Relaxed point defects in Tm2TiO5 (Pnma)

Each is one defect in a periodic cell, named by the atoms that it adds and removes. Nearby atoms may have rearranged, and its site needn't be the most stable one. Unless it was free, the lattice is the bulk crystal's, which may come from another functional.

One interstitial Ti atom (O60Ti13Tm24, charge +4), loosely relaxed in r2SCAN:
97
Lattice="10.1788 0 0 0 10.8595 0 0 0 11.119" pbc="T T T"
Ti 0.833 6.348 0.354
O 2.278 0.919 0.531
O 1.714 4.706 0.508
O 1.71 7.989 0.507
Tm 3.749 2.616 0.703
Tm 3.875 6.347 0.725
Tm 3.751 10.083 0.703
O 4.881 4.501 1.126
O 7.602 4.689 1.087
O 7.596 8.005 1.088
O 4.879 8.195 1.126
O 5.053 0.92 1.174
O 7.827 0.916 1.275
Ti 8.431 2.747 1.278
Ti 8.43 9.946 1.277
Ti 8.358 6.349 1.397
O 10.137 2.751 1.764
O 10.136 9.944 1.764
O 10.134 6.346 2.05
Tm 1.173 0.918 2.507
O 2.531 2.733 2.546
O 2.463 6.348 2.517
O 2.53 9.963 2.544
Tm 1.193 4.43 2.718
Tm 1.193 8.266 2.717
O 7.592 2.812 2.938
O 7.591 9.883 2.938
Tm 6.341 0.919 3.069
Tm 6.246 4.533 3.09
O 7.608 6.347 3.067
Tm 6.246 8.162 3.091
O 5.036 6.348 3.733
O 5.097 2.706 3.826
O 5.095 9.989 3.819
O 2.664 0.917 4.273
Ti 3.375 2.699 4.279
O 2.692 4.524 4.327
Ti 3.328 6.349 4.254
O 2.69 8.172 4.327
Ti 3.374 9.995 4.278
O 10.115 0.918 4.365
O 10.11 4.514 4.47
O 10.111 8.182 4.469
Tm 8.805 2.718 4.921
Tm 8.815 6.35 4.938
Tm 8.804 9.977 4.921
O 7.391 0.918 5.019
O 7.347 4.535 5.035
O 7.345 8.163 5.035
O 2.834 2.71 6.088
O 2.863 6.348 6.079
O 2.833 9.986 6.088
Tm 1.363 0.919 6.185
Tm 1.389 4.512 6.235
Tm 1.385 8.185 6.237
O 0.06 2.687 6.692
O 0.126 6.346 6.685
O 0.059 10.012 6.69
Ti 6.842 0.921 6.837
O 7.521 2.74 6.839
O 7.582 6.349 6.806
O 7.52 9.96 6.84
Ti 6.887 4.547 6.868
Ti 6.887 8.152 6.868
O 5.104 0.92 7.213
O 5.177 8.169 7.348
O 5.177 4.527 7.352
Tm 3.941 2.681 8.014
Tm 3.997 6.348 7.985
Tm 3.942 10.017 8.014
O 2.716 4.552 8.083
O 2.719 8.144 8.085
O 2.576 0.918 8.153
Tm 9.1 6.348 8.484
O 7.64 0.92 8.555
Tm 8.972 2.703 8.572
O 7.702 4.608 8.63
O 7.702 8.088 8.632
Tm 8.971 9.994 8.573
O 0.142 4.431 9.012
O 0.148 8.268 8.997
O 0.013 0.92 9.418
Ti 1.773 4.417 9.634
Ti 1.773 8.281 9.634
Ti 1.739 0.921 9.832
O 2.477 2.738 9.925
O 5.146 2.659 9.95
O 2.264 6.348 9.924
O 2.477 9.96 9.925
O 5.146 10.037 9.948
O 5.216 6.348 10
Tm 6.336 4.387 10.349
Tm 6.336 8.311 10.35
Tm 6.531 0.916 10.47
O 7.887 2.741 10.589
O 7.888 9.952 10.588
O 9.353 6.355 10.761

One interstitial Ti atom (O60Ti13Tm24, charge +2, atomic moments summing to 1.8 μB), loosely relaxed in r2SCAN:
97
Lattice="10.1788 0 0 0 10.8595 0 0 0 11.119" pbc="T T T"
O 2.275 0.916 0.544
O 1.889 4.812 0.49
O 2.008 7.978 0.495
Tm 3.753 2.645 0.692
Tm 3.741 6.352 0.669
Tm 3.737 10.024 0.686
O 4.888 4.511 1.15
O 5.04 0.908 1.171
O 7.602 4.582 1.229
O 7.622 8.076 1.206
O 4.913 8.175 1.158
O 7.802 0.906 1.282
Ti 8.427 2.747 1.309
Ti 8.435 9.93 1.307
Ti 8.386 6.334 1.392
O 10.157 9.929 1.733
O 10.145 2.762 1.752
O 10.153 6.378 1.871
Tm 1.179 0.921 2.5
O 2.519 2.755 2.532
O 2.528 9.96 2.542
Tm 1.213 4.522 2.601
O 2.537 6.351 2.588
Tm 1.229 8.188 2.606
O 7.602 2.75 2.997
O 7.613 9.915 2.993
Tm 6.336 0.907 3.078
Tm 6.257 4.525 3.092
O 7.572 6.337 3.085
Tm 6.261 8.149 3.088
O 5.083 2.695 3.83
O 5.095 9.988 3.839
O 5.083 6.339 3.859
O 2.649 0.926 4.254
Ti 3.355 2.714 4.264
O 2.686 4.526 4.326
Ti 3.359 6.345 4.285
O 2.703 8.176 4.321
Ti 3.366 9.993 4.264
O 10.12 0.903 4.385
O 10.117 4.528 4.423
O 10.125 8.169 4.414
Tm 8.82 2.72 4.924
Tm 8.81 6.343 4.918
Tm 8.823 9.959 4.931
O 7.398 0.906 5.043
O 7.37 4.504 5.04
O 7.371 8.176 5.043
O 2.824 2.697 6.076
O 2.818 6.349 6.095
O 2.833 10.011 6.072
Tm 1.375 0.918 6.193
Tm 1.382 4.522 6.216
Tm 1.395 8.17 6.187
O 0.067 2.7 6.713
O 0.09 6.361 6.685
O 7.529 2.72 6.85
Ti 6.843 4.524 6.849
O 7.508 6.339 6.782
O 0.08 9.958 6.751
Ti 6.864 0.911 6.858
Ti 6.855 8.162 6.855
O 7.543 9.956 6.854
O 5.127 0.923 7.245
O 5.121 4.531 7.256
O 5.135 8.174 7.284
Tm 3.934 2.705 8.03
Tm 3.938 6.351 8.012
O 2.666 8.203 8.043
Tm 3.939 10.017 8.018
O 2.584 0.941 8.134
O 2.68 4.515 8.061
Tm 8.985 6.325 8.465
O 7.684 0.897 8.573
Tm 8.982 2.72 8.601
O 7.641 4.566 8.597
O 7.673 8.108 8.6
Tm 8.991 9.952 8.622
O 0.095 4.5 9.127
O 0.098 8.089 9.349
O 0.035 0.915 9.417
Ti 1.787 4.474 9.695
Ti 1.846 8.278 9.697
Ti 1.762 0.946 9.836
O 2.426 6.369 9.77
O 2.503 2.741 9.934
O 2.523 10.011 9.895
O 5.19 9.984 9.948
O 5.192 2.695 9.954
O 5.266 6.342 9.985
Tm 6.396 4.43 10.442
Tm 6.389 8.254 10.433
Tm 6.534 0.908 10.485
O 7.919 2.732 10.603
O 7.916 9.946 10.606
O 8.777 6.287 10.679
Ti 0.611 6.435 10.997

One interstitial Ti atom (O60Ti13Tm24), relaxed in r2SCAN:
97
Lattice="10.1788 0 0 0 10.8595 0 0 0 11.119" pbc="T T T"
Ti 0.009 7.236 0.002
O 2.272 0.925 0.52
O 2.268 4.552 0.515
O 1.83 8.075 0.521
Tm 3.684 2.735 0.619
Tm 3.726 10.03 0.65
Tm 3.74 6.3 0.676
O 4.828 8.171 1.139
O 5.041 0.897 1.151
O 4.997 4.529 1.169
O 7.691 4.534 1.248
O 7.822 0.878 1.259
Ti 8.452 2.693 1.297
O 7.448 8.09 1.269
Ti 8.485 9.794 1.293
Ti 8.338 6.359 1.394
O 0.005 2.734 1.732
O 10.177 6.291 1.783
O 10.156 10.035 1.968
Tm 1.206 0.926 2.52
O 2.559 2.733 2.548
Tm 1.226 4.521 2.526
O 2.566 9.97 2.549
O 2.524 6.36 2.562
Tm 1.215 8.22 2.618
Tm 6.357 0.886 3.031
O 7.62 2.717 2.995
O 7.601 9.898 2.986
Tm 6.294 4.505 3.07
O 7.554 6.342 3.115
Tm 6.223 8.147 3.102
O 5.105 2.695 3.855
O 5.071 6.309 3.861
O 5.106 9.99 3.874
O 2.669 0.925 4.288
Ti 3.373 2.718 4.263
O 2.674 4.521 4.298
Ti 3.345 6.329 4.266
O 2.71 8.169 4.325
Ti 3.374 9.991 4.271
O 10.137 0.928 4.415
O 10.126 4.524 4.403
O 10.114 8.132 4.424
Tm 8.821 2.708 4.918
Tm 8.798 6.327 4.917
Tm 8.814 9.962 4.884
O 7.393 0.899 5.024
O 7.381 4.486 5.04
O 7.374 8.168 5.036
O 2.813 2.72 6.085
O 2.817 6.32 6.076
O 2.817 9.997 6.073
Tm 1.382 0.919 6.198
Tm 1.39 4.518 6.214
Tm 1.4 8.155 6.19
O 0.065 2.707 6.713
O 0.083 6.343 6.693
O 0.075 9.956 6.713
Ti 6.836 0.904 6.844
O 7.53 2.699 6.826
Ti 6.823 4.494 6.837
O 7.481 6.317 6.781
Ti 6.848 8.159 6.839
O 7.531 9.962 6.815
O 5.102 0.926 7.246
O 5.091 4.498 7.231
O 5.124 8.175 7.252
Tm 3.959 6.335 8.013
O 2.65 8.15 8.004
Tm 3.912 9.986 8.033
O 2.585 0.91 8.12
Tm 3.864 2.728 8.068
O 2.605 4.565 8.115
Tm 8.962 6.278 8.48
O 7.67 8.123 8.546
O 7.653 0.893 8.563
Tm 8.99 2.703 8.598
O 7.636 4.517 8.56
Tm 8.972 9.958 8.586
O 0.045 4.477 9.202
O 0.026 8.158 9.318
O 0.02 0.891 9.384
Ti 1.853 8.159 9.711
Ti 1.75 0.93 9.817
O 2.398 2.745 9.847
Ti 1.737 4.629 9.805
O 2.668 6.383 9.832
O 2.507 9.961 9.867
O 5.199 9.967 9.937
O 5.168 2.73 9.959
O 5.332 6.315 9.96
Tm 6.431 8.191 10.424
Tm 6.533 0.892 10.501
Tm 6.474 4.464 10.469
O 7.927 2.71 10.59
O 8.368 6.405 10.589
O 7.928 9.92 10.592

One interstitial Ti atom (O60Ti13Tm24, charge +1, atomic moments summing to 0.9 μB), loosely relaxed in r2SCAN:
97
Lattice="10.1788 0 0 0 10.8595 0 0 0 11.119" pbc="T T T"
O 1.843 4.845 0.511
O 2.085 8.049 0.523
O 2.264 0.917 0.559
Tm 3.726 2.651 0.685
Tm 3.738 6.357 0.672
Tm 3.706 10.007 0.682
O 5.027 0.909 1.164
O 4.89 4.506 1.15
O 7.61 4.561 1.219
O 7.65 8.063 1.187
O 4.939 8.172 1.162
O 7.789 0.896 1.28
Ti 8.419 2.742 1.303
Ti 8.436 9.922 1.303
Ti 8.42 6.316 1.378
O 10.159 9.934 1.727
O 10.133 2.761 1.766
O 0.002 6.403 1.901
Tm 1.181 0.926 2.508
O 2.511 2.764 2.538
Tm 1.207 4.537 2.606
O 2.551 6.354 2.596
Tm 1.24 8.192 2.605
O 2.527 9.977 2.557
O 7.583 2.736 2.991
O 7.608 9.904 2.987
Tm 6.322 0.897 3.069
Tm 6.26 4.523 3.088
O 7.569 6.326 3.075
Tm 6.273 8.132 3.079
O 5.072 2.696 3.836
O 5.097 9.978 3.842
O 5.086 6.33 3.872
O 2.649 0.937 4.263
Ti 3.344 2.729 4.273
O 2.665 4.534 4.344
Ti 3.359 6.339 4.3
O 2.71 8.178 4.324
Ti 3.369 9.995 4.267
O 10.11 0.881 4.374
O 10.104 4.523 4.438
O 10.124 8.177 4.412
Tm 8.805 2.708 4.912
Tm 8.803 6.339 4.91
Tm 8.814 9.948 4.929
O 7.382 0.889 5.038
O 7.362 4.496 5.04
O 7.367 8.164 5.046
O 2.812 2.707 6.087
O 2.821 6.354 6.103
O 2.841 10.019 6.072
Tm 1.375 0.915 6.189
Tm 1.406 8.171 6.187
Tm 1.355 4.515 6.278
O 0.043 2.645 6.661
O 0.097 6.39 6.658
O 0.083 9.953 6.749
O 7.512 2.707 6.842
O 7.531 6.327 6.788
Ti 6.851 0.897 6.856
Ti 6.843 4.526 6.856
Ti 6.87 8.144 6.871
O 7.551 9.939 6.854
O 5.117 0.933 7.247
O 5.124 4.542 7.262
O 5.152 8.181 7.307
Tm 3.928 6.365 8.032
O 2.671 8.214 8.027
Tm 3.928 10.033 8.023
O 2.575 0.963 8.127
Tm 3.901 2.732 8.051
O 2.699 4.551 8.071
Tm 9.037 6.294 8.485
O 7.664 0.869 8.571
Tm 8.965 2.694 8.573
O 7.627 4.557 8.608
O 7.687 8.089 8.616
Tm 8.999 9.933 8.627
O 0.106 4.419 8.837
O 0.024 0.911 9.411
O 0.104 8.061 9.373
Ti 1.699 4.556 9.68
Ti 1.873 8.301 9.707
Ti 1.757 0.979 9.838
O 2.434 6.408 9.804
O 2.541 10.059 9.882
O 5.174 2.684 9.962
O 2.459 2.77 9.951
O 5.279 6.337 10
O 5.19 9.98 9.954
Tm 6.391 4.414 10.442
Tm 6.391 8.254 10.431
Tm 6.524 0.899 10.486
O 7.918 2.715 10.592
O 7.914 9.945 10.603
O 8.898 6.232 10.677
Ti 0.688 6.511 11.027

One interstitial Ti atom (O60Ti13Tm24, charge +3, atomic moments summing to 0.9 μB), loosely relaxed in r2SCAN:
97
Lattice="10.1788 0 0 0 10.8595 0 0 0 11.119" pbc="T T T"
Ti 0.779 6.345 0.134
O 2.273 0.918 0.541
O 1.864 4.754 0.506
O 1.863 7.937 0.505
Tm 3.737 2.638 0.7
Tm 3.814 6.345 0.713
Tm 3.737 10.057 0.701
O 4.892 4.506 1.141
O 7.609 4.66 1.136
O 7.604 8.028 1.135
O 4.889 8.186 1.14
O 5.042 0.918 1.171
O 7.824 0.914 1.278
Ti 8.433 2.751 1.287
Ti 8.431 9.935 1.286
Ti 8.391 6.346 1.399
O 10.147 2.766 1.738
O 10.146 9.924 1.737
O 10.156 6.346 1.971
Tm 1.172 0.916 2.505
O 2.521 2.737 2.545
O 2.521 9.954 2.545
O 2.511 6.347 2.581
Tm 1.213 4.481 2.666
Tm 1.212 8.212 2.666
O 7.6 2.794 2.958
O 7.601 9.896 2.958
Tm 6.339 0.915 3.068
Tm 6.258 4.537 3.087
O 7.61 6.346 3.077
Tm 6.258 8.154 3.086
O 5.093 2.702 3.819
O 5.07 6.346 3.794
O 5.093 9.988 3.818
O 2.653 0.916 4.262
Ti 3.368 2.701 4.271
O 2.698 4.52 4.334
Ti 3.353 6.347 4.281
O 2.696 8.174 4.335
Ti 3.368 9.991 4.271
O 10.109 0.917 4.368
O 10.116 4.519 4.447
O 10.115 8.172 4.448
Tm 8.806 2.726 4.924
Tm 8.811 6.346 4.935
Tm 8.807 9.968 4.924
O 7.39 0.917 5.028
O 7.351 4.524 5.041
O 7.352 8.17 5.041
O 2.831 2.693 6.082
O 2.838 6.346 6.096
O 2.83 10 6.082
Tm 1.365 0.917 6.183
Tm 1.389 4.511 6.219
Tm 1.388 8.182 6.22
O 0.06 2.695 6.701
O 0.113 6.346 6.684
O 0.059 9.999 6.701
Ti 6.845 0.919 6.846
O 7.52 2.737 6.846
O 7.555 6.348 6.799
O 7.518 9.959 6.846
Ti 6.866 4.543 6.867
Ti 6.866 8.152 6.868
O 5.108 0.917 7.226
O 5.153 4.531 7.33
O 5.152 8.163 7.331
Tm 3.933 2.68 8.019
Tm 3.951 6.346 8.011
Tm 3.931 10.014 8.019
O 2.569 0.918 8.145
O 2.694 4.518 8.065
O 2.695 8.174 8.065
Tm 9.062 6.348 8.476
O 7.649 0.916 8.564
Tm 8.971 2.714 8.587
O 7.678 4.6 8.624
O 7.676 8.094 8.625
Tm 8.972 9.978 8.587
O 0.119 4.455 9.082
O 0.12 8.238 9.08
O 0.013 0.918 9.419
Ti 1.786 4.428 9.658
Ti 1.786 8.266 9.657
Ti 1.74 0.919 9.835
O 2.326 6.346 9.821
O 2.487 2.722 9.924
O 2.486 9.973 9.925
O 5.156 2.67 9.953
O 5.228 6.346 10.006
O 5.155 10.021 9.952
Tm 6.346 4.397 10.385
Tm 6.346 8.293 10.385
Tm 6.527 0.915 10.48
O 7.891 2.739 10.596
O 7.89 9.951 10.595
O 9.171 6.348 10.73

One interstitial Ti atom (O60Ti13Tm24, charge +4), loosely relaxed in HSE06:
97
Lattice="10.1788 0 0 0 10.8595 0 0 0 11.119" pbc="T T T"
Ti 0.824 6.346 0.346
O 2.282 0.917 0.522
O 1.693 4.717 0.496
O 1.688 7.976 0.495
Tm 3.753 2.614 0.699
Tm 3.875 6.347 0.72
Tm 3.753 10.083 0.7
O 4.881 4.501 1.124
O 7.612 4.697 1.096
O 7.61 7.998 1.096
O 4.88 8.195 1.123
O 5.055 0.919 1.174
O 7.824 0.918 1.287
Ti 8.426 2.743 1.284
Ti 8.426 9.953 1.285
Ti 8.366 6.347 1.409
O 10.119 2.747 1.764
O 10.119 9.949 1.765
O 10.134 6.345 2.04
Tm 1.174 0.919 2.506
O 2.524 2.732 2.547
O 2.456 6.348 2.516
O 2.523 9.965 2.547
Tm 1.189 4.433 2.707
Tm 1.188 8.262 2.707
O 7.584 2.81 2.937
O 7.583 9.885 2.937
Tm 6.338 0.918 3.078
Tm 6.248 4.535 3.1
O 7.608 6.347 3.065
Tm 6.248 8.162 3.1
O 5.02 6.347 3.73
O 5.08 2.711 3.831
O 5.08 9.988 3.83
Ti 3.322 6.349 4.243
O 2.666 0.919 4.269
Ti 3.369 2.701 4.274
O 2.687 4.526 4.317
O 2.687 8.172 4.317
Ti 3.368 9.996 4.275
O 10.118 0.919 4.369
O 10.115 4.515 4.466
O 10.116 8.182 4.467
Tm 8.808 2.719 4.928
Tm 8.82 6.349 4.942
Tm 8.808 9.978 4.928
O 7.391 0.918 5.032
O 7.349 4.537 5.048
O 7.348 8.162 5.047
O 2.834 2.712 6.078
O 2.861 6.348 6.063
O 2.833 9.986 6.079
Tm 1.361 0.92 6.183
Tm 1.384 4.512 6.227
Tm 1.382 8.187 6.229
O 0.056 2.688 6.691
O 0.122 6.346 6.683
O 0.056 10.014 6.69
Ti 6.849 0.918 6.846
O 7.523 2.738 6.85
O 7.584 6.348 6.812
O 7.523 9.959 6.85
Ti 6.89 4.544 6.874
Ti 6.89 8.153 6.873
O 5.123 0.919 7.22
O 5.19 4.532 7.342
O 5.19 8.166 7.34
Tm 3.942 2.681 8.009
Tm 3.996 6.348 7.97
Tm 3.943 10.016 8.009
O 2.721 4.553 8.084
O 2.724 8.145 8.085
O 2.585 0.918 8.157
Tm 9.101 6.349 8.483
O 7.651 0.919 8.556
Tm 8.972 2.705 8.581
O 7.707 4.607 8.628
O 7.707 8.092 8.628
Tm 8.972 9.992 8.58
O 0.159 4.429 9.005
O 0.162 8.267 8.993
O 0.034 0.917 9.42
Ti 1.775 4.42 9.626
Ti 1.774 8.276 9.625
Ti 1.745 0.918 9.827
O 2.474 2.741 9.92
O 2.253 6.347 9.92
O 2.474 9.952 9.922
O 5.148 2.664 9.952
O 5.214 6.348 10
O 5.148 10.037 9.952
Tm 6.338 4.389 10.358
Tm 6.338 8.31 10.358
Tm 6.531 0.919 10.475
O 7.886 2.74 10.602
O 7.887 9.957 10.602
O 9.358 6.35 10.763

One interstitial Ti atom (O60Ti13Tm24, charge +3, atomic moments summing to 0.9 μB), relaxed in HSE06:
97
Lattice="10.1788 0 0 0 10.8595 0 0 0 11.119" pbc="T T T"
Ti 0.762 6.345 0.133
O 2.276 0.915 0.527
O 1.87 4.754 0.49
O 1.869 7.935 0.49
Tm 3.738 2.636 0.694
Tm 3.81 6.345 0.702
Tm 3.738 10.057 0.695
O 4.89 4.507 1.138
O 7.614 4.663 1.146
O 7.614 8.029 1.145
O 4.889 8.185 1.137
O 5.044 0.916 1.17
O 7.818 0.916 1.288
Ti 8.425 2.749 1.293
Ti 8.425 9.943 1.293
Ti 8.389 6.345 1.409
O 10.127 2.763 1.733
O 10.127 9.929 1.734
O 10.137 6.345 1.982
Tm 1.173 0.916 2.501
O 2.515 2.735 2.544
O 2.514 9.958 2.544
O 2.503 6.346 2.578
Tm 1.21 4.482 2.654
Tm 1.21 8.21 2.654
O 7.592 2.791 2.958
O 7.592 9.9 2.958
Tm 6.335 0.916 3.079
Tm 6.257 4.537 3.095
O 7.598 6.346 3.074
Tm 6.257 8.155 3.095
O 5.075 2.706 3.828
O 5.052 6.345 3.799
O 5.075 9.988 3.828
O 2.655 0.917 4.257
Ti 3.36 2.704 4.265
O 2.692 4.521 4.323
Ti 3.345 6.346 4.272
O 2.693 8.172 4.324
Ti 3.36 9.99 4.265
O 10.114 0.916 4.371
O 10.122 4.517 4.444
O 10.123 8.175 4.444
Tm 8.809 2.725 4.931
Tm 8.817 6.346 4.934
Tm 8.81 9.968 4.93
O 7.391 0.916 5.041
O 7.356 4.526 5.053
O 7.356 8.168 5.052
O 2.83 2.698 6.071
O 2.834 6.346 6.084
O 2.829 9.997 6.071
Tm 1.365 0.918 6.18
Tm 1.384 4.512 6.213
Tm 1.385 8.182 6.214
O 0.057 2.696 6.702
O 0.107 6.346 6.685
O 0.057 10 6.702
O 7.56 6.346 6.806
Ti 6.855 0.916 6.855
O 7.521 2.735 6.856
Ti 6.871 4.541 6.872
Ti 6.872 8.152 6.872
O 7.522 9.957 6.856
O 5.128 0.916 7.229
O 5.167 4.537 7.318
O 5.167 8.158 7.319
Tm 3.936 2.682 8.01
Tm 3.948 6.346 8.001
Tm 3.935 10.012 8.011
O 2.582 0.917 8.146
O 2.701 4.517 8.07
O 2.701 8.176 8.07
Tm 9.062 6.346 8.483
O 7.66 0.916 8.565
Tm 8.973 2.715 8.594
O 7.685 4.596 8.622
O 7.685 8.098 8.622
Tm 8.974 9.978 8.594
O 0.139 4.453 9.093
O 0.139 8.238 9.091
O 0.036 0.915 9.421
Ti 1.794 4.428 9.654
Ti 1.794 8.263 9.655
Ti 1.749 0.916 9.827
O 2.317 6.345 9.807
O 2.484 2.725 9.914
O 2.484 9.966 9.914
O 5.155 2.678 9.955
O 5.228 6.346 10.005
O 5.156 10.019 9.955
Tm 6.349 4.4 10.395
Tm 6.349 8.294 10.394
Tm 6.526 0.917 10.484
O 7.888 2.738 10.608
O 7.888 9.955 10.608
O 9.156 6.345 10.738

One interstitial Ti atom (O60Ti13Tm24, charge +2, atomic moments summing to 1.8 μB), relaxed in HSE06:
97
Lattice="10.1788 0 0 0 10.8595 0 0 0 11.119" pbc="T T T"
O 2.288 0.913 0.521
O 2.006 4.743 0.474
O 2.007 7.956 0.474
Tm 3.756 2.666 0.675
Tm 3.74 6.345 0.658
Tm 3.754 10.021 0.672
O 4.931 4.518 1.149
O 4.931 8.171 1.149
O 5.045 0.916 1.159
O 7.792 0.916 1.289
Ti 8.429 2.743 1.323
O 7.639 4.578 1.26
O 7.638 8.119 1.268
Ti 8.429 9.949 1.326
Ti 8.375 6.345 1.386
O 10.142 2.751 1.73
O 10.141 9.941 1.736
O 10.139 6.345 1.791
Tm 1.192 0.916 2.494
O 2.521 2.738 2.527
O 2.523 9.955 2.53
Tm 1.224 4.512 2.573
O 2.517 6.347 2.577
Tm 1.225 8.181 2.575
O 7.61 2.747 3.01
O 7.608 9.949 3.013
Tm 6.333 0.917 3.09
Tm 6.27 4.53 3.096
O 7.565 6.345 3.08
Tm 6.27 8.163 3.098
O 5.073 2.704 3.841
O 5.064 6.344 3.849
O 5.074 9.991 3.844
O 2.657 0.917 4.248
Ti 3.355 2.708 4.248
Ti 3.356 9.985 4.25
O 2.694 4.522 4.295
Ti 3.353 6.345 4.261
O 2.697 8.17 4.299
O 10.131 0.916 4.403
O 10.126 4.532 4.404
O 10.128 8.16 4.405
Tm 8.821 2.726 4.94
Tm 8.8 6.346 4.93
Tm 8.821 9.967 4.94
O 7.398 0.918 5.061
O 7.378 4.512 5.056
O 7.38 8.181 5.056
O 2.826 2.698 6.056
O 2.816 6.343 6.071
O 2.825 9.998 6.057
Tm 1.386 0.917 6.19
Tm 1.397 4.527 6.17
Tm 1.397 8.165 6.171
O 0.076 6.346 6.693
O 0.078 2.738 6.751
O 7.486 6.345 6.796
O 0.079 9.955 6.75
Ti 6.872 0.917 6.868
O 7.538 2.725 6.859
Ti 6.846 4.521 6.855
Ti 6.847 8.172 6.854
O 7.537 9.97 6.859
O 5.146 0.917 7.255
O 5.132 4.524 7.255
O 5.133 8.167 7.252
Tm 3.934 2.696 8.014
Tm 3.931 6.345 7.996
O 2.655 8.185 8.05
Tm 3.937 9.999 8.013
O 2.596 0.919 8.129
O 2.649 4.506 8.054
Tm 8.95 6.346 8.474
O 7.706 0.915 8.577
Tm 8.984 2.731 8.626
O 7.669 4.559 8.583
O 7.671 8.134 8.58
Tm 8.984 9.962 8.626
O 0.057 0.915 9.428
O 0.081 4.625 9.388
O 0.09 8.06 9.384
Ti 1.827 4.447 9.707
Ti 1.835 8.247 9.703
Ti 1.773 0.916 9.826
O 2.428 6.347 9.763
O 2.504 2.716 9.894
O 2.509 9.981 9.886
O 5.19 2.717 9.956
O 5.254 6.344 9.983
O 5.193 9.97 9.956
Tm 6.531 0.914 10.488
Tm 6.426 4.456 10.46
Tm 6.433 8.231 10.462
O 7.917 2.739 10.621
O 7.92 9.951 10.622
O 8.538 6.357 10.671
Ti 0.568 6.353 10.91

One interstitial Ti atom (O60Ti13Tm24, charge +1, atomic moments summing to 0.9 μB), loosely relaxed in HSE06:
97
Lattice="10.1788 0 0 0 10.8595 0 0 0 11.119" pbc="T T T"
O 2.293 0.926 0.531
O 2.13 4.689 0.494
O 2.148 8.012 0.521
Tm 3.744 2.701 0.648
Tm 3.738 9.989 0.644
Tm 3.779 6.35 0.651
O 5.035 0.917 1.161
O 4.997 4.53 1.168
O 5 8.163 1.167
O 7.77 0.911 1.283
Ti 8.439 2.724 1.322
O 7.709 4.532 1.301
Ti 8.332 6.346 1.344
O 7.705 8.154 1.296
Ti 8.442 9.965 1.324
O 10.122 6.383 1.632
O 10.157 2.732 1.73
O 10.159 9.967 1.733
Tm 1.217 0.919 2.492
O 2.53 2.741 2.536
Tm 1.231 4.504 2.542
O 2.533 9.965 2.541
O 2.485 6.343 2.584
Tm 1.238 8.196 2.553
O 7.616 2.719 3.022
O 7.581 6.343 3.043
O 7.618 9.965 3.023
Tm 6.323 0.913 3.078
Tm 6.288 4.515 3.095
Tm 6.286 8.173 3.093
O 5.071 6.341 3.84
O 5.086 2.71 3.858
O 5.089 9.983 3.86
Ti 3.352 6.343 4.25
O 2.673 0.923 4.254
Ti 3.362 2.714 4.253
O 2.691 4.52 4.285
O 2.707 8.172 4.288
Ti 3.365 9.985 4.253
O 10.138 0.915 4.411
O 10.127 4.542 4.38
O 10.127 8.15 4.39
Tm 8.817 2.72 4.94
Tm 8.803 6.343 4.948
Tm 8.825 9.968 4.94
O 7.398 0.913 5.057
O 7.391 4.519 5.055
O 7.394 8.166 5.052
O 2.8 6.338 6.047
O 2.819 10.002 6.048
O 2.815 2.706 6.051
Tm 1.392 0.916 6.196
Tm 1.391 4.536 6.165
Tm 1.404 8.158 6.164
O 0.046 6.345 6.712
O 0.075 2.745 6.754
O 7.534 2.714 6.846
O 7.47 6.342 6.815
O 0.08 9.938 6.766
O 7.541 9.969 6.844
Ti 6.867 0.913 6.863
Ti 6.839 4.519 6.857
Ti 6.843 8.171 6.855
O 5.141 0.92 7.247
O 5.12 4.526 7.239
O 5.128 8.173 7.239
Tm 3.925 2.707 8.029
O 2.613 4.513 8.034
Tm 3.912 6.356 8.009
O 2.633 8.182 8.003
Tm 3.925 9.997 8.028
O 2.592 0.93 8.108
Tm 8.921 6.338 8.549
O 7.706 0.906 8.573
Tm 8.975 2.721 8.635
O 7.664 4.522 8.564
O 7.667 8.158 8.563
Tm 8.98 9.954 8.642
O 0.054 0.911 9.421
O 0.033 4.695 9.493
O 0.015 7.899 9.537
Ti 1.818 4.469 9.716
Ti 1.851 8.247 9.706
Ti 1.779 0.92 9.826
O 2.489 6.328 9.781
O 2.501 2.707 9.876
O 2.534 10.029 9.874
O 5.198 9.974 9.947
O 5.181 2.714 9.95
O 5.178 6.344 9.952
Tm 6.5 0.911 10.487
Tm 6.469 4.519 10.481
Tm 6.469 8.17 10.479
O 7.922 2.733 10.624
O 7.902 6.333 10.645
O 7.929 9.95 10.625
Ti 0.807 6.431 10.895
